Relaxed structures: amorphous Si oxynitride with 25% N

A learned potential made each cell by melting and quenching, and DFT then relaxed it at 0 K.

A cell of the glass, with its volume free (N16O48Si36), relaxed in r2SCAN+rVV10:
100
Lattice="11.1133 0 0 0 11.1133 0 0 0 11.1133" pbc="T T T"
O 9.988 5.575 0.21
Si 2.107 6.942 0.282
O 8.529 3.344 0.383
N 2.552 10.739 0.367
Si 8.496 4.964 0.487
N 5.346 9.544 0.534
O 3.087 8.119 0.783
O 7.093 7.986 1.047
Si 3.704 9.616 1
Si 2.312 3.339 1.296
O 3.178 2.01 1.508
O 1.318 6.439 1.645
Si 9.314 9.502 1.657
Si 2.599 0.539 1.832
Si 6.513 9.355 1.844
O 0.809 3.741 1.903
O 7.937 5.308 1.947
O 7.869 10.232 1.956
N 3.036 4.631 2.14
O 10.407 10.58 2.148
N 3.669 10.517 2.522
Si 1.438 5.127 2.569
O 1.275 0.948 2.677
O 5.546 4.281 2.713
O 9.497 8.188 2.663
Si 6.757 5.296 3.026
O 6.173 6.772 3.267
Si 0.134 0.042 3.375
Si 4.078 4.308 3.398
N 5.873 9.358 3.45
Si 4.637 10.494 3.934
O 3.681 2.924 4.104
O 0.979 9.986 4.098
N 1.099 5.305 4.238
Si 9.415 7.599 4.189
O 9.638 5.989 4.314
Si 6.355 7.966 4.347
O 10.242 0.835 4.37
O 7.269 4.781 4.447
O 5.05 0.846 4.513
O 10.202 3.432 4.462
O 3.822 5.479 4.531
O 7.862 2.227 4.772
O 7.935 7.979 4.784
Si 10.674 4.899 4.935
Si 9.476 2.087 5.037
N 2.373 7.688 5.087
O 10.651 8.13 5.11
Si 2.405 5.969 5.151
Si 1.008 8.814 5.193
O 3.87 9.871 5.224
Si 4.299 2.072 5.356
Si 7.052 3.526 5.397
O 5.3 7.746 5.574
Si 3.821 8.388 5.825
N 5.511 3.157 6.072
N 3.162 1.649 6.473
O 7.864 4.067 6.705
N 10.863 4.78 6.697
O 2.272 5.443 6.724
O 1.196 9.518 6.654
N 9.583 2.122 6.76
O 3.465 8.346 7.413
Si 10.572 3.27 7.549
Si 0.9 5.732 7.574
Si 8.217 2.874 7.747
Si 5.479 3.557 7.783
Si 1.914 8.667 7.832
O 1.013 7.295 7.896
Si 2.913 2.106 7.985
O 0.99 2.905 8.298
O 5.905 5.073 8.308
O 6.733 2.53 8.362
N 3.885 3.453 8.558
O 9.461 10.025 8.746
N 9.396 3.357 8.874
O 2.625 0.991 9.113
N 9.496 7.206 9.145
O 0.516 5.164 9.206
O 2.004 9.485 9.198
Si 8.918 8.678 9.578
O 7.279 8.848 9.633
Si 0.899 3.6 9.846
Si 6.039 5.579 9.853
Si 1.888 10.918 9.944
O 0.335 0.216 10.044
Si 3.592 4.438 10.03
Si 10.574 6.547 10.138
O 5.479 7.08 10.099
Si 9.933 10.781 10.117
O 2.933 5.962 10.328
O 9.06 1.019 10.411
Si 9.424 2.582 10.406
O 7.511 5.488 10.444
O 0.774 7.38 10.583
N 2.313 3.545 10.704
O 5.061 4.558 10.693
O 10.985 2.834 10.772
Si 6.256 8.334 10.761
N 9.56 9.407 11.094

A cell of the glass, with its volume free (N16O48Si36), relaxed in r2SCAN+rVV10:
100
Lattice="11.3963 0 0 0 11.3963 0 0 0 11.3963" pbc="T T T"
O 6.215 2.229 0.045
N 3.577 1.396 0.305
O 10.315 10.198 0.596
O 0.872 0.642 0.796
Si 10.49 8.582 0.788
N 6.571 10.376 0.775
Si 4.945 2.182 1.125
Si 2.186 1.406 1.337
O 1.689 2.967 1.341
Si 2.67 4.245 1.311
O 9.236 7.902 1.466
Si 1.974 8.398 1.534
O 2.645 9.891 1.721
O 0.376 8.389 1.787
N 4.261 3.719 1.87
O 1.96 5.382 2.234
Si 6.027 10.872 2.195
N 5.513 1.148 2.334
N 7.786 5.998 2.679
Si 8.267 7.518 2.679
O 2.706 0.994 2.842
N 2.785 7.83 2.948
O 5.006 9.81 2.928
O 7.596 2.885 3.029
Si 3.441 9.461 3.118
O 7.297 11.297 3.318
Si 6.742 1.545 3.44
Si 4.502 4.269 3.538
Si 7.53 4.559 3.483
Si 2.344 6.29 3.529
O 8.075 8.863 3.548
O 5.998 4.547 4.006
O 3.69 5.581 4.064
Si 2.528 0.561 4.408
O 3.928 3.115 4.509
N 2.873 10.266 4.518
O 1.057 6.187 4.559
O 1.027 1.096 4.703
O 8.613 4.593 4.671
Si 8.044 10.129 4.718
O 6.019 1.637 4.885
O 8.738 0.231 5.143
O 6.571 9.991 5.396
O 1.241 3.76 5.475
Si 4.658 2.189 5.607
N 10.349 2.403 5.568
Si 0.6 2.277 5.731
Si 9.343 3.774 5.82
Si 0.59 5.21 5.793
O 9.06 9.333 5.775
N 3.377 1.11 5.912
Si 9.186 1.336 6.214
Si 3.018 9.785 6.172
O 10.444 4.961 6.253
O 2.428 8.272 6.347
N 8.143 2.708 6.514
O 11.084 8.2 6.749
O 4.479 9.976 6.861
Si 6.071 10.377 6.874
N 5.332 2.837 7.029
O 1.922 10.654 7.022
O 6.534 0.516 7.18
O 1.1 1.803 7.221
N 1.295 6.047 7.162
Si 1.141 7.789 7.225
Si 9.624 8.806 7.17
Si 2.362 0.791 7.336
Si 6.835 2.114 7.396
O 3.272 4.213 7.562
O 9.478 0.846 7.72
O 8.642 7.68 7.806
Si 2.636 5.587 7.963
O 6.836 9.558 8.001
Si 4.644 3.641 8.309
O 9.823 9.882 8.401
O 6.193 7.236 8.68
O 1.36 8.176 8.763
Si 7.456 8.264 8.791
O 2.866 0.772 8.876
O 5.586 4.809 8.887
O 7.065 2.35 8.992
Si 9.437 11.339 9.047
N 3.457 6.454 9.084
Si 5.204 6.278 9.418
O 4.106 2.861 9.594
O 5.302 0.515 9.773
O 10.68 0.441 9.995
Si 3.896 1.301 10.011
N 7.994 0.082 10.059
Si 6.717 1.274 10.17
Si 1.075 8.466 10.293
N 7.912 8.604 10.329
O 1.145 10.054 10.579
Si 3.24 6.465 10.825
O 10.996 7.947 10.764
Si 7.494 10.042 10.919
O 4.885 6.53 11.017
Si 0.048 11.089 11.197
O 2.722 4.984 11.252
N 2.258 7.739 11.349

A cell of the glass, with its volume free (N16O48Si36), relaxed in r2SCAN+rVV10:
100
Lattice="11.015 0 0 0 11.015 0 0 0 11.015" pbc="T T T"
N 8.967 4.773 0.003
Si 9.575 6.41 0.141
O 2.828 0.348 0.208
Si 6.304 1.632 0.246
O 9.85 10.67 0.37
Si 2.753 9.81 0.491
N 0.485 3.964 0.648
Si 1.314 5.476 0.564
O 6.548 5.588 0.737
Si 3.458 1.701 0.82
O 7.455 0.755 0.919
N 0.121 6.746 0.856
Si 9.863 3.765 1.072
O 8.573 7.25 1.093
O 5.024 1.621 1.243
O 4.205 9.523 1.239
Si 8.998 0.683 1.315
O 9.541 2.207 1.259
Si 4.823 8.016 1.392
N 1.756 9.108 1.679
Si 7.239 6.62 1.795
N 2.319 5.052 1.912
N 2.384 2.113 1.993
Si 1.506 3.535 1.981
Si 0.576 7.957 1.968
O 6.276 7.874 2.074
O 9.679 4.495 2.541
N 3.725 7.35 2.574
O 9.039 10.987 2.746
O 10.521 8.691 3.129
O 7.595 5.858 3.182
Si 2.753 6.043 3.211
Si 2.685 8.659 3.157
Si 1.54 1.605 3.436
O 0.748 3.138 3.378
N 1.35 7.18 3.383
N 0.625 0.289 3.528
Si 10.294 10.453 3.601
Si 8.982 5.229 3.761
O 2.7 1.993 4.527
Si 0.017 7.586 4.453
N 2.829 9.529 4.508
N 3.034 5.15 4.682
N 9.792 6.494 4.692
O 9.581 10.038 5.001
Si 2.598 3.475 5.153
O 8.847 4.349 5.152
O 7.775 1.068 5.536
O 0.676 8.265 5.734
O 1.166 3.546 5.928
Si 2.278 8.83 5.895
Si 9.189 5.652 6.118
O 3.185 7.47 6.134
Si 8.784 10.915 6.075
O 6.275 3.193 6.296
O 3.715 3.325 6.305
Si 3.409 5.891 6.305
Si 7.008 1.838 6.745
O 7.767 6.028 6.765
O 9.917 0.724 6.938
O 7.775 9.916 6.881
N 5.063 5.556 6.962
Si 5.019 3.847 7.051
O 10.326 5.769 7.29
O 2.167 9.627 7.343
O 5.923 0.798 7.363
Si 1.159 3.851 7.506
N 2.211 5.33 7.53
O 9.343 8.121 7.529
O 8.123 2.383 7.808
Si 6.523 6.132 7.794
O 10.645 3.278 7.906
Si 9.686 1.973 7.986
Si 7.966 8.844 8.079
Si 10.386 7.112 8.246
N 6.553 7.775 8.379
O 1.978 2.891 8.503
O 4.743 3.349 8.57
N 0.973 7.56 8.575
Si 5.115 0.295 8.666
O 3.647 0.967 8.65
O 3.743 7.283 8.721
Si 1.437 9.203 8.739
Si 2.31 6.481 8.788
O 4.924 9.725 8.896
Si 3.424 2.521 9.059
O 6.861 5.166 9.11
O 0.112 10.043 9.114
Si 5.047 8.149 9.232
O 9.746 1.227 9.429
O 8.468 9.759 9.355
O 9.593 6.905 9.642
Si 9.784 10.654 9.767
O 5.936 0.857 9.917
O 2.411 9.191 10.052
O 2.151 5.769 10.244
O 3.395 2.797 10.646
Si 7.262 4.641 10.612
O 5.052 7.7 10.808
O 6.817 3.123 10.896

A cell of the glass, with its volume free (N16O48Si36), relaxed in r2SCAN+rVV10:
100
Lattice="11.0965 0 0 0 11.0965 0 0 0 11.0965" pbc="T T T"
Si 8.164 6.086 0.046
O 8.49 7.724 0.045
O 0.725 3.363 0.219
O 9.419 5.095 0.205
Si 10.177 3.575 0.282
Si 2.063 4.164 0.283
Si 1.428 7.34 0.303
N 6.798 1.716 0.469
O 8.203 10.487 0.516
N 1.921 5.809 0.714
Si 8.378 1.048 0.889
Si 7.79 8.938 0.908
O 6.977 5.875 1.137
O 6.215 8.429 1.051
O 4.245 1.334 1.223
O 4.443 6.515 1.217
N 3.187 3.902 1.588
Si 5.928 6.944 1.713
Si 5.775 1.397 1.797
Si 3.241 5.6 1.816
O 1.126 7.981 1.759
O 10.184 3.498 1.967
Si 3.72 2.476 2.3
O 10.537 10.09 2.447
O 8.195 8.775 2.464
N 8.667 1.396 2.596
O 6.422 0.146 2.67
Si 0.461 8.888 2.869
N 5.268 2.542 3.094
Si 9.93 2.456 3.135
O 2.621 1.716 3.186
N 8.729 5.833 3.192
O 3.175 6.029 3.371
Si 9.32 9.433 3.375
N 5.937 6.692 3.453
O 0.08 1.466 3.627
Si 7.665 0.565 3.691
O 1.752 9.417 3.691
N 10.375 8.182 3.922
Si 7.397 5.999 4.136
Si 1.467 2.038 4.234
Si 9.74 6.623 4.209
Si 4.417 6.619 4.258
O 1.26 3.653 4.362
O 8.521 10.442 4.361
O 9.737 3.344 4.521
O 3.903 8.122 4.626
Si 5.507 2.047 4.722
O 7.026 1.472 4.87
Si 2.438 8.678 4.913
O 4.522 0.758 5.06
Si 11.021 4.1 5.204
O 6.902 4.912 5.248
N 10.889 5.817 5.218
O 8.328 6.991 5.35
O 4.459 5.717 5.587
N 1.988 1.502 5.807
O 5.19 3.145 5.89
O 2.689 9.985 5.979
Si 3.333 0.481 6.084
N 1.502 7.894 6.12
Si 5.585 4.698 6.167
Si 0.261 6.799 6.576
N 0.236 3.512 6.804
Si 8.664 6.78 6.983
O 10.027 7.678 7.047
Si 1.555 2.467 7.195
Si 2.057 9.019 7.283
O 9.131 5.263 7.401
O 3.924 0.218 7.544
O 3.016 3.048 7.728
O 5.767 5.147 7.712
O 7.313 7.261 7.731
O 0.511 5.848 7.902
Si 10.536 4.536 8.002
O 3.347 8.361 7.951
N 0.963 9.746 8.297
O 1.214 1.399 8.375
O 9.901 0.732 8.696
Si 6.334 6.333 8.686
Si 0.32 0.193 8.921
O 7.796 2.395 9.035
Si 4.457 0.198 9.079
O 5.986 0.655 9.159
Si 3.685 2.879 9.226
N 10.243 3.591 9.335
Si 9.366 2.151 9.392
O 5.125 7.212 9.387
O 5.28 3.122 9.519
Si 3.934 8.331 9.48
O 3.496 1.331 9.742
O 4.478 9.833 9.724
O 7.35 5.724 9.767
Si 6.465 2.036 9.872
Si 1.058 9.173 9.942
O 2.877 4.007 10.011
O 0.577 10.674 10.448
O 0.148 7.912 10.494
N 2.515 8.305 10.452
N 9.475 1.962 11.086

A cell of the glass, with its volume free (N16O48Si36), relaxed in r2SCAN+rVV10:
100
Lattice="11.2183 0 0 0 11.2183 0 0 0 11.2183" pbc="T T T"
O 5.193 3.032 0.075
O 6.691 9.416 0.181
Si 8.244 9.446 0.395
N 4.513 5.794 0.463
Si 9.619 6.99 0.587
Si 9.766 0.761 1.064
O 8.696 10.783 1.168
O 8.756 8.176 1.269
O 0.017 0.086 1.405
N 3.19 7.382 1.69
O 10.341 6.146 1.75
Si 4.294 6.085 2.119
O 9.519 1.815 2.237
O 1.087 9.09 2.372
Si 1.852 7.722 2.541
Si 0.796 10.686 2.682
O 5.75 6.141 2.918
O 2.204 0.229 2.97
O 1.456 3.746 3.103
Si 10.6 6.451 3.302
N 1.108 6.533 3.486
N 3.591 5.396 3.576
Si 9.273 2.083 3.791
O 10.006 7.879 3.78
O 8.009 3.042 3.874
O 5.038 9.423 3.885
Si 1.995 5.076 3.958
O 11.215 10.721 4.101
O 9.82 5.363 4.18
O 7.433 8.351 4.197
O 10.626 2.703 4.424
Si 5.144 5.494 4.353
Si 2.702 0.524 4.514
Si 0.964 3.002 4.487
O 9.047 0.757 4.705
N 4.382 0.945 4.838
N 5.635 3.948 4.841
Si 8.889 8.306 4.838
Si 5.949 8.447 4.835
O 1.724 1.685 5.037
Si 4.648 10.449 5.157
Si 7.269 3.446 5.281
N 2.881 10.2 5.286
Si 10.16 10.987 5.339
N 5.321 6.916 5.389
N 1.515 4.331 5.451
Si 5.121 2.387 5.566
O 9.4 9.583 5.615
Si 9.331 5.399 5.738
O 6.675 2.017 5.907
O 8.732 7.099 6.038
N 8.21 4.38 6.236
N 5.811 9.64 6.168
O 10.707 5.813 6.497
O 1.067 8.096 6.532
Si 2.294 9.23 6.575
N 10.827 0.278 6.822
O 4.352 2.868 6.882
Si 4.619 7.146 6.953
O 3.528 8.328 6.986
Si 1.148 4.137 7.132
O 10.988 3.227 7.182
Si 0.338 6.877 7.405
O 3.846 5.861 7.468
Si 10.604 1.757 7.744
Si 8.699 7.472 7.739
O 7.883 8.848 7.749
O 1.974 10.331 7.717
Si 6.28 9.196 7.782
O 2.135 3.08 7.883
O 5.715 7.669 8.014
N 1.324 5.607 8.068
Si 0.581 10.948 8.212
O 9.103 1.745 8.324
Si 3.683 2.978 8.348
N 10.301 7.706 8.275
O 8.101 6.168 8.436
Si 2.887 5.677 8.813
O 0.474 1.215 8.873
O 5.885 10.169 8.983
O 4.364 1.754 9.159
N 3.746 4.322 9.433
O 0.151 9.908 9.381
Si 10.413 8.671 9.692
Si 8.534 2.202 9.766
O 8.682 3.816 9.778
Si 7.927 5.238 9.762
O 7.001 1.735 9.93
O 6.359 4.986 9.935
O 2.738 6.805 9.957
O 8.99 9.299 10.16
Si 5.433 1.672 10.396
Si 4.963 4.523 10.64
Si 5.379 9.933 10.574
N 4.197 8.845 10.738
O 9.527 1.538 10.888
O 10.83 7.674 10.923
O 8.625 6.08 10.952
O 5.148 0.263 11.107
Si 3.725 7.375 11.161

A cell of the glass, with its volume free (N16O48Si36), relaxed in r2SCAN+rVV10:
100
Lattice="11.0748 0 0 0 11.0748 0 0 0 11.0748" pbc="T T T"
O 1.485 2.769 0.069
O 3.063 9.164 0.242
O 8.792 0.583 0.3
O 3.989 1.965 0.412
O 3.54 5.002 0.351
O 10.866 5.096 0.361
O 5.641 8.975 0.481
Si 0.107 6.541 1.016
O 7.425 6.73 0.971
N 1.756 6.795 1.243
N 10.088 7.588 1.444
N 8.059 9.367 1.413
N 5.687 0.354 1.452
Si 2.904 8.111 1.455
Si 1.111 2.697 1.643
O 4.281 7.156 1.616
Si 6.415 9.856 1.601
Si 9.014 10.739 1.575
Si 2.743 5.401 1.676
Si 8.473 7.727 1.741
O 10.591 2.516 1.978
O 10.602 10.927 2.033
N 1.946 4.005 2.328
O 1.741 1.406 2.43
Si 10.156 1.218 2.902
N 8.55 0.583 3.037
Si 5.194 0.321 3.077
N 3.083 8.522 3.14
N 3.458 5.568 3.275
Si 4.146 7.115 3.285
O 8.09 7.45 3.317
N 6.195 9.977 3.328
Si 2.99 3.951 3.709
N 3.679 0.231 3.791
O 4.575 3.375 3.893
Si 2.161 1.072 3.957
Si 7.341 11.065 4.08
N 6.177 1.29 4.176
Si 3.002 9.792 4.258
O 10.735 1.652 4.359
O 5.297 7.354 4.381
O 0.285 7.938 4.528
N 1.467 10.59 4.464
O 9.806 5.947 4.657
Si 8.399 6.818 4.74
N 2.281 2.705 4.767
Si 5.684 2.691 4.768
O 8.68 3.238 5.013
Si 0.363 9.474 5.107
O 9.948 10.023 5.121
N 7.154 5.729 5.319
O 1.638 5.908 5.259
Si 0.115 6.53 5.344
Si 9.984 2.405 5.59
O 7.545 10.507 5.581
Si 5.617 6.484 5.72
O 3.378 9.136 5.717
Si 7.761 4.246 5.93
O 8.503 7.984 5.886
O 4.258 5.587 5.955
O 6.339 3.374 6.053
Si 8.74 9.571 6.113
Si 1.669 3.025 6.357
N 11.064 3.473 6.373
Si 2.732 5.812 6.513
O 9.548 1.24 6.585
O 0.836 9.061 6.619
O 10.833 6.183 6.928
O 1.905 1.56 7.035
Si 2.404 8.867 7.006
O 2.372 4.324 7.103
O 5.705 7.361 7.08
O 8.698 4.503 7.227
O 2.621 7.249 7.328
Si 10.338 4.682 7.39
O 9.094 9.975 7.633
Si 9.675 0.399 7.972
O 2.552 10.118 8.044
Si 1.737 0.462 8.241
O 0.148 0.235 8.436
Si 5.343 7.238 8.663
O 10.687 4.447 8.941
O 8.767 1.219 8.956
O 4.412 5.92 8.952
O 4.541 8.542 9.174
O 2.425 1.141 9.497
O 3.704 3.487 9.484
O 6.721 7.109 9.482
Si 4.474 4.78 10.13
O 8.607 5.499 10.104
O 4.778 10.988 10.098
Si 9.814 4.46 10.32
Si 8.211 1.757 10.394
N 6.605 2.02 10.42
Si 2.887 2.382 10.392
Si 4.494 9.473 10.504
Si 7.177 6.035 10.612
O 9.21 3.048 10.706
O 6.013 4.893 10.665
Si 5.379 1.164 11.049
